Relaxed surfaces of W5Mo7 (P2/m)

Miller indices refer to the conventional cell with roughly a = 5.5 Å, b = 4.5 Å, c = 7.8 Å, beta = 90.1°. A slab's termination, or an adsorbate's site, needn't be the most stable one. Unless it was free, the lattice is the bulk crystal's, which may come from another functional.

A (001) slab (14 Mo and 10 W atoms), relaxed in r2SCAN with the first 8 atoms held:
24
Lattice="4.4665 0 0 0 5.4733 0 0 0 28.9221" pbc="T T F"
Mo 2.233 1.821 12.53
W 2.233 4.554 12.525
Mo 0 0.91 13.814
Mo 0 3.65 13.818
Mo 2.233 2.736 15.104
W 2.233 5.473 15.104
Mo 0 1.822 16.389
Mo 0 4.562 16.393
W 2.233 0.068 7.548
Mo 2.233 2.793 7.539
Mo 0 1.854 8.617
Mo 0 4.607 8.628
W 2.233 0.887 9.933
Mo 2.233 3.616 9.918
W 0 2.724 11.212
W 0 5.459 11.214
W 2.233 0.932 17.707
Mo 2.233 3.663 17.705
W 0 0.026 18.988
W 0 2.764 18.995
Mo 2.233 1.791 20.29
W 2.233 4.528 20.28
Mo 0 0.841 21.377
Mo 0 3.596 21.39

A (101) slab (21 Mo and 15 W atoms), relaxed in r2SCAN with the first 12 atoms held:
36
Lattice="4.4665 0 0 0 9.4753 0 0 0 25.9167" pbc="T T F"
W 0 0 11.844
Mo 0 3.16 11.84
Mo 2.233 4.738 11.844
Mo 0 6.315 11.847
W 2.233 7.893 11.837
W 2.233 1.583 11.85
W 0 1.581 14.078
Mo 2.233 3.165 14.078
Mo 0 4.74 14.079
W 2.233 6.319 14.078
Mo 0 7.897 14.076
Mo 2.233 9.472 14.077
Mo 2.233 1.582 7.457
Mo 0 3.173 7.462
W 2.233 4.75 7.462
W 0 6.314 7.457
W 2.233 7.88 7.48
Mo 0 9.455 7.451
Mo 2.233 0.004 9.604
Mo 0 1.578 9.598
W 2.233 3.156 9.605
Mo 0 4.736 9.597
Mo 2.233 6.312 9.605
W 0 7.896 9.603
Mo 0 0 16.322
W 2.233 1.58 16.314
W 0 3.16 16.319
W 2.233 4.746 16.328
Mo 0 6.323 16.316
Mo 2.233 7.894 16.318
W 2.233 0.003 18.438
W 0 4.744 18.439
Mo 0 1.576 18.469
Mo 2.233 3.166 18.471
Mo 2.233 6.311 18.471
Mo 0 7.911 18.457

A (010) slab (21 Mo and 15 W atoms), relaxed in r2SCAN with the first 12 atoms held:
36
Lattice="5.4733 0 0 -0.0012 7.7337 0 0 0 25.9063" pbc="T T F"
Mo 1.821 1.293 11.837
W 4.554 1.288 11.837
W -0.001 3.867 11.837
Mo 2.736 3.867 11.837
W 0.919 6.446 11.837
Mo 3.652 6.441 11.837
W 0 0 14.07
W 2.737 0 14.07
Mo 0.91 2.578 14.07
Mo 3.65 2.582 14.07
Mo 1.822 5.152 14.07
Mo 4.562 5.156 14.07
Mo 1.813 1.285 7.443
Mo 3.659 6.448 7.443
W 4.558 1.289 7.466
W -0.001 3.867 7.466
Mo 2.736 3.867 7.456
W 0.914 6.445 7.466
W 0 0 9.6
W 2.737 0 9.591
Mo 0.909 2.581 9.59
Mo 3.647 2.578 9.593
Mo 1.825 5.156 9.593
Mo 4.563 5.153 9.59
Mo 1.823 1.292 16.311
W 4.558 1.288 16.311
W -0.001 3.867 16.317
Mo 2.736 3.867 16.319
W 0.914 6.446 16.311
Mo 3.649 6.442 16.311
W 0 0 18.449
W 2.737 0 18.428
Mo 0.918 2.568 18.451
Mo 3.658 2.571 18.454
Mo 1.814 5.163 18.454
Mo 4.554 5.166 18.451

A (013) slab (35 Mo and 25 W atoms), relaxed in r2SCAN:
60
Lattice="5.4733 0 0 -0.0012 15.4712 0 0 0 23.6772" pbc="T T F"
Mo 3.667 1.299 7.441
W 0.937 1.306 7.477
W 0.002 3.869 7.454
W 2.741 3.869 7.482
Mo 1.805 6.437 7.457
W 4.535 6.432 7.473
Mo 0.894 9.02 7.456
Mo 3.653 9.013 7.471
Mo 2.729 11.601 7.467
W 5.468 11.599 7.484
Mo 1.815 14.191 7.454
Mo 4.575 14.18 7.459
Mo 1.825 2.577 9.604
W 4.56 2.58 9.596
Mo 0.906 5.155 9.593
Mo 3.648 5.16 9.602
W -0.001 7.739 9.598
Mo 2.73 7.737 9.59
Mo 1.824 10.314 9.59
Mo 4.562 10.315 9.595
W 0.915 12.892 9.6
Mo 3.645 12.89 9.591
W -0.001 15.467 9.6
W 2.74 15.469 9.593
Mo 0.912 1.286 11.84
Mo 3.65 1.289 11.84
W -0.001 3.867 11.839
Mo 2.736 3.867 11.839
Mo 1.822 6.445 11.837
Mo 4.561 6.449 11.837
W 0.917 9.024 11.838
Mo 3.647 9.022 11.837
W -0.001 11.603 11.839
W 2.735 11.603 11.839
Mo 1.824 14.184 11.84
W 4.554 14.182 11.839
Mo 1.824 2.575 14.075
Mo 4.566 2.579 14.084
W 0.912 5.155 14.081
Mo 3.647 5.157 14.073
W -0.001 7.738 14.078
W 2.731 7.736 14.085
Mo 1.825 10.315 14.086
W 4.556 10.314 14.077
Mo 0.909 12.891 14.082
Mo 3.647 12.892 14.087
W -0.001 15.467 14.079
Mo 2.741 15.469 14.087
W 0.938 1.302 16.204
Mo 3.667 1.297 16.221
W 2.731 3.866 16.195
W 5.47 3.865 16.223
Mo 1.805 6.435 16.236
W 4.535 6.428 16.2
Mo 0.895 9.025 16.218
Mo 3.656 9.015 16.223
W 0.003 11.606 16.194
Mo 2.742 11.604 16.21
Mo 1.818 14.192 16.206
Mo 4.577 14.185 16.221

A (21-1) slab (35 Mo and 25 W atoms), relaxed in r2SCAN:
60
Lattice="8.9309 0 0 -4.4625 9.4758 0 0 0 23.6879" pbc="T T F"
W 0.002 0.001 7.466
W 4.464 0 7.48
W 2.229 1.583 7.462
Mo 6.702 1.553 7.462
Mo 4.458 3.146 7.456
Mo 0.009 3.155 7.458
W 2.238 4.739 7.473
Mo 6.698 4.733 7.474
Mo 0.011 6.324 7.459
Mo 4.462 6.318 7.45
Mo -2.23 7.92 7.47
W 2.237 7.895 7.487
Mo 6.697 -0.001 9.604
W 0 1.573 9.604
Mo 4.468 1.576 9.598
W 2.234 3.156 9.608
W 6.699 3.158 9.596
Mo 0.001 4.738 9.594
W 4.467 4.742 9.594
Mo -2.227 6.315 9.596
Mo 2.233 6.316 9.611
Mo 0.001 7.892 9.604
W 4.47 7.895 9.604
Mo -2.227 9.472 9.601
W 2.233 1.577 11.844
Mo 6.699 1.577 11.844
Mo -0.002 3.156 11.84
Mo 4.47 3.157 11.839
Mo -2.229 4.739 11.834
W 2.233 4.731 11.85
W 0.002 6.315 11.844
W 4.468 6.315 11.844
W -2.229 7.898 11.838
Mo 0.006 9.473 11.848
Mo 4.465 9.472 11.849
Mo 2.234 7.89 11.854
Mo -0.001 1.578 14.09
W 4.467 1.58 14.084
Mo 2.232 3.157 14.087
Mo 6.701 3.154 14.084
Mo 0.003 4.737 14.084
W 4.465 4.735 14.084
Mo -2.228 6.314 14.077
Mo 2.232 6.314 14.092
Mo 0.003 7.891 14.094
W 4.468 7.887 14.094
W -2.23 9.473 14.08
W 2.236 9.471 14.092
Mo 0.009 0.007 16.232
W 2.238 1.57 16.225
Mo 6.696 1.601 16.226
W 0.003 3.153 16.208
W 4.465 3.152 16.222
Mo 2.234 4.709 16.218
W 6.698 4.734 16.201
Mo -0.007 6.306 16.228
Mo 4.474 6.311 16.237
W -2.234 7.89 16.215
Mo 2.237 7.897 16.214
Mo -0.005 9.474 16.23

A (10-1) slab (21 Mo and 15 W atoms), relaxed in r2SCAN with the first 12 atoms held:
36
Lattice="4.4665 0 0 0 9.4739 0 0 0 27.4044" pbc="T T F"
Mo 2.233 1.576 11.838
W 0 6.312 11.838
Mo 2.233 4.206 12.578
Mo 0 8.942 12.584
Mo 0 2.097 13.327
W 2.233 6.833 13.333
W 0 4.732 14.072
W 2.233 9.469 14.072
W 2.233 2.631 14.811
Mo 0 7.367 14.817
Mo 0 0.521 15.56
Mo 2.233 5.258 15.566
W 0 0.035 7.564
Mo 2.233 4.797 7.569
Mo 0 2.513 8.211
Mo 2.233 7.27 8.201
W 2.233 0.505 8.85
Mo 0 5.238 8.836
W 2.233 3.157 9.557
W 0 7.892 9.55
Mo 0 1.089 10.372
W 2.233 5.826 10.364
Mo 0 3.703 11.09
Mo 2.233 8.437 11.103
W 0 3.132 16.308
Mo 2.233 7.864 16.298
Mo 2.233 1.012 17.025
Mo 0 5.747 17.031
Mo 0 8.411 17.846
W 2.233 3.665 17.856
W 0 1.58 18.58
W 2.233 6.33 18.557
Mo 0 4.335 19.181
W 2.233 9.058 19.159
Mo 0 6.806 19.84
Mo 2.233 2.03 19.872

A (100) slab (14 Mo and 10 W atoms), relaxed in r2SCAN with the first 10 atoms held:
24
Lattice="4.4665 0 0 0 7.7337 0 0 0 25.6887" pbc="T T F"
Mo 0 2.582 11.016
Mo 2.233 6.441 11.014
W 0 0 11.929
Mo 2.233 3.867 11.929
Mo 2.233 1.293 12.845
Mo 0 5.153 12.843
W 2.233 6.446 13.747
Mo 0 2.578 13.756
W 0 0.001 14.666
W 2.233 3.868 14.666
Mo 0 5.211 7.682
W 2.233 6.429 8.436
Mo 0 2.571 8.472
W 0 0.017 9.25
W 2.233 3.843 9.232
W 2.233 1.267 10.018
Mo 0 5.175 10.108
W 2.233 1.27 15.577
Mo 0 5.188 15.689
Mo 0 2.606 16.449
Mo 2.233 6.417 16.426
W 0 0.047 17.244
Mo 2.233 3.837 17.216
Mo 2.233 1.243 18.038

A (011) slab (21 Mo and 15 W atoms), relaxed in r2SCAN:
36
Lattice="5.4733 0 0 -0.0012 8.9309 0 0 0 25.0578" pbc="T T F"
Mo 1.767 2.238 7.542
Mo 1.775 6.693 7.534
Mo 4.516 6.702 7.545
W 4.486 2.226 7.565
Mo 2.714 4.465 8.648
W 5.447 4.469 8.656
W 2.721 8.93 8.655
W 5.455 8.925 8.656
Mo 0.951 2.234 9.932
Mo 3.687 2.231 9.944
W 0.953 6.696 9.938
Mo 3.683 6.697 9.934
Mo 1.845 0.002 11.227
Mo 1.845 4.462 11.224
Mo 4.587 4.466 11.221
W 4.582 8.928 11.224
W -0.001 2.232 12.529
Mo 2.736 2.232 12.529
W -0.001 6.697 12.529
W 2.735 6.697 12.529
Mo 3.627 0.001 13.834
W 0.889 4.466 13.834
Mo 3.627 4.462 13.831
Mo 0.884 8.929 13.837
Mo 1.785 2.232 15.114
Mo 4.521 2.229 15.125
Mo 1.788 6.697 15.124
W 4.518 6.699 15.119
W 0.016 4.469 16.402
W 2.75 4.464 16.403
W 0.024 8.925 16.401
Mo 2.757 8.929 16.409
W 0.986 2.237 17.493
Mo 3.705 2.225 17.516
Mo 0.955 6.692 17.513
Mo 3.696 6.702 17.524

A (012) slab (28 Mo and 20 W atoms), relaxed in r2SCAN with the first 20 atoms held:
48
Lattice="5.4733 0 0 -0.0012 11.8157 0 0 0 25.9501" pbc="T T F"
W 0 3.377 10.781
W 2.737 3.377 10.781
W 0.92 0.845 11.269
Mo 3.653 0.842 11.266
Mo 1.822 10.126 11.753
Mo 4.562 10.129 11.756
W -0.001 7.596 12.243
Mo 2.736 7.596 12.243
Mo 0.91 5.064 12.73
Mo 3.65 5.067 12.733
Mo 1.821 2.534 13.22
W 4.554 2.531 13.217
W 0 0 13.705
W 2.737 0 13.705
W 0.919 9.284 14.193
Mo 3.652 9.281 14.189
Mo 1.822 6.749 14.677
Mo 4.562 6.752 14.68
W -0.001 4.219 15.167
Mo 2.736 4.219 15.167
Mo 1.755 9.224 7.553
W 4.473 9.199 7.577
W 2.704 6.74 7.977
W 5.442 6.735 7.956
Mo 3.663 4.245 8.396
W 0.939 4.256 8.437
Mo 1.797 1.702 8.915
Mo 4.552 1.708 8.927
Mo 2.712 10.994 9.3
W 5.444 10.994 9.311
Mo 0.907 8.442 9.801
Mo 3.646 8.438 9.815
Mo 1.816 5.901 10.296
W 4.551 5.9 10.288
Mo 0.916 1.697 15.66
Mo 3.655 1.699 15.667
Mo 1.823 10.974 16.146
W 4.556 10.972 16.137
W 0.019 8.428 16.645
W 2.749 8.423 16.641
W 0.958 5.9 17.009
Mo 3.689 5.903 17.019
Mo 1.81 3.368 17.519
Mo 4.569 3.365 17.529
W 0.034 0.858 17.965
Mo 2.774 0.859 17.978
Mo 0.959 10.199 18.392
Mo 3.696 10.193 18.398

A (102) slab (28 Mo and 20 W atoms), relaxed in r2SCAN with the first 18 atoms held:
48
Lattice="4.4665 0 0 0 13.404 0 0 0 27.3767" pbc="T T F"
Mo 2.233 0.741 11.582
Mo 0 7.449 11.578
W 2.233 5.965 12.113
Mo 0 12.66 12.106
W 0 4.47 12.634
W 2.233 11.172 12.634
W 2.233 2.976 13.156
Mo 0 9.685 13.162
Mo 0 1.492 13.691
Mo 2.233 8.2 13.686
Mo 2.233 0.004 14.213
W 0 6.706 14.213
Mo 2.233 5.212 14.74
Mo 0 11.919 14.736
Mo 0 3.726 15.264
W 2.233 10.435 15.271
W 2.233 2.239 15.792
W 0 8.941 15.792
Mo 2.233 12.581 7.565
Mo 2.233 4.365 8.134
W 0 11.18 8.067
Mo 0 2.969 8.55
Mo 2.233 9.65 8.554
W 2.233 1.437 9.006
Mo 0 8.208 9.026
W 0 0.016 9.442
W 2.233 6.671 9.519
Mo 0 5.25 9.952
W 2.233 11.892 9.996
Mo 2.233 3.724 10.512
Mo 0 10.429 10.538
W 0 2.253 11.04
Mo 2.233 8.93 11.053
Mo 0 0.766 16.315
W 2.233 7.43 16.33
Mo 2.233 12.67 16.835
Mo 0 5.96 16.87
Mo 2.233 4.436 17.425
W 0 11.203 17.37
Mo 0 3.014 17.869
Mo 2.233 9.662 17.942
W 2.233 1.478 18.352
Mo 0 8.26 18.375
W 0 0.041 18.815
W 2.233 6.714 18.81
Mo 0 5.331 19.256
W 2.233 11.941 19.307
Mo 0 10.57 19.804

A (11-1) slab (56 Mo and 40 W atoms), relaxed in r2SCAN:
96
Lattice="8.9309 0 0 -4.4618 13.4036 0 0 0 27.3753" pbc="T T F"
Mo 4.454 2.294 7.597
W 0.013 2.358 7.625
Mo 2.243 3.725 8.035
Mo 6.695 3.723 8.052
Mo 0.003 10.547 8.123
Mo 4.469 10.528 8.094
Mo -2.231 11.927 8.543
W 0.003 5.24 8.581
Mo 4.471 5.264 8.561
W 2.241 11.911 8.567
W -0.003 0.041 8.989
W 4.472 0.044 8.992
W 2.238 6.685 9.03
W 6.699 6.679 9.037
W 2.232 1.468 9.414
Mo 6.7 1.455 9.412
Mo 0.006 8.21 9.491
W 4.466 8.225 9.487
Mo -2.229 9.635 9.931
Mo 2.237 9.64 9.939
Mo 0.003 3 10.014
Mo 4.467 2.99 9.991
W 2.243 4.457 10.538
Mo 6.693 4.451 10.536
Mo 0 11.166 10.506
W 4.474 11.166 10.511
Mo -2.225 12.636 11.024
Mo 2.235 12.631 11.038
Mo 0.001 5.963 11.068
Mo 4.472 5.959 11.058
W 0.001 0.73 11.569
Mo 4.468 0.743 11.562
Mo -2.23 7.428 11.563
W 2.237 7.425 11.567
W 2.237 2.217 12.1
W 6.697 2.217 12.101
W 0.002 8.937 12.081
W 4.471 8.933 12.084
W 4.467 3.732 12.648
W -2.229 10.417 12.616
Mo 2.236 10.406 12.623
Mo 0.002 3.723 12.656
Mo 2.233 5.203 13.172
Mo 6.703 5.203 13.171
Mo 0.006 11.903 13.177
Mo 4.468 11.902 13.175
Mo 0.003 6.711 13.692
W 4.468 6.71 13.694
W -2.228 13.389 13.681
Mo 2.237 13.388 13.684
Mo -0.001 1.493 14.204
Mo 4.469 1.493 14.203
Mo -2.228 8.197 14.2
Mo 2.234 8.197 14.198
W 2.235 2.964 14.728
Mo 6.7 2.973 14.719
Mo 0.004 9.693 14.752
W 4.469 9.682 14.759
W 0.004 4.479 15.275
W 4.465 4.479 15.276
W -2.231 11.166 15.291
W 2.238 11.163 15.294
Mo 2.234 5.953 15.813
W 6.7 5.966 15.806
W 0.002 12.675 15.808
Mo 4.47 12.671 15.813
Mo 2.23 0.737 16.318
Mo 6.701 0.733 16.307
Mo 0.005 7.469 16.337
Mo 4.464 7.464 16.351
Mo 0.008 2.245 16.84
W 4.459 2.239 16.837
W -2.234 8.933 16.864
Mo 2.24 8.934 16.87
Mo 2.234 3.706 17.384
Mo 6.699 3.696 17.362
Mo 0.003 10.459 17.436
Mo 4.468 10.465 17.444
W -2.227 11.875 17.888
Mo 2.234 11.889 17.884
Mo 0.001 5.241 17.963
W 4.469 5.228 17.961
W 0.002 0.017 18.338
W 4.464 0.011 18.345
W 2.23 6.652 18.384
W 6.705 6.655 18.387
Mo 2.231 1.432 18.814
W 6.698 1.456 18.794
W -0.002 8.188 18.808
Mo 4.471 8.173 18.832
Mo 0.007 2.973 19.324
Mo 4.458 2.971 19.34
Mo -2.229 9.571 19.281
Mo 2.236 9.552 19.253
W 6.688 4.338 19.75
Mo 2.247 4.402 19.779

A (110) slab (21 Mo and 15 W atoms), relaxed in r2SCAN with the first 16 atoms held:
36
Lattice="7.0645 0 0 -0.0009 7.7337 0 0 0 24.546" pbc="T T F"
Mo 7.063 1.292 10.251
Mo 3.535 5.156 10.255
W 4.241 0 10.831
Mo 0.708 3.867 10.831
Mo 4.945 2.577 11.406
Mo 1.417 6.441 11.41
W 2.116 1.288 11.979
Mo 5.652 5.152 11.983
W 6.361 -0.001 12.561
W 2.828 3.866 12.561
Mo 0.004 2.581 13.139
W 3.54 6.445 13.142
Mo 4.239 1.292 13.712
Mo 0.711 5.155 13.716
W 1.417 -0.001 14.291
Mo 4.948 3.866 14.291
W 7.008 0.014 7.568
Mo 3.503 3.862 7.574
Mo 0.655 2.479 8.076
Mo 4.217 6.383 8.073
W 4.952 1.228 8.561
Mo 1.444 5.08 8.576
W 5.642 3.818 9.079
W 2.121 7.686 9.07
Mo 2.828 2.56 9.648
W 6.361 6.431 9.653
Mo 2.122 2.597 14.906
Mo 5.652 6.463 14.898
W 6.364 1.329 15.476
Mo 2.836 5.207 15.485
W 3.512 0.068 15.977
W 7.051 3.945 15.966
Mo 4.302 2.643 16.46
W 0.755 6.516 16.466
Mo 1.453 1.273 16.987
Mo 5.033 5.171 16.981
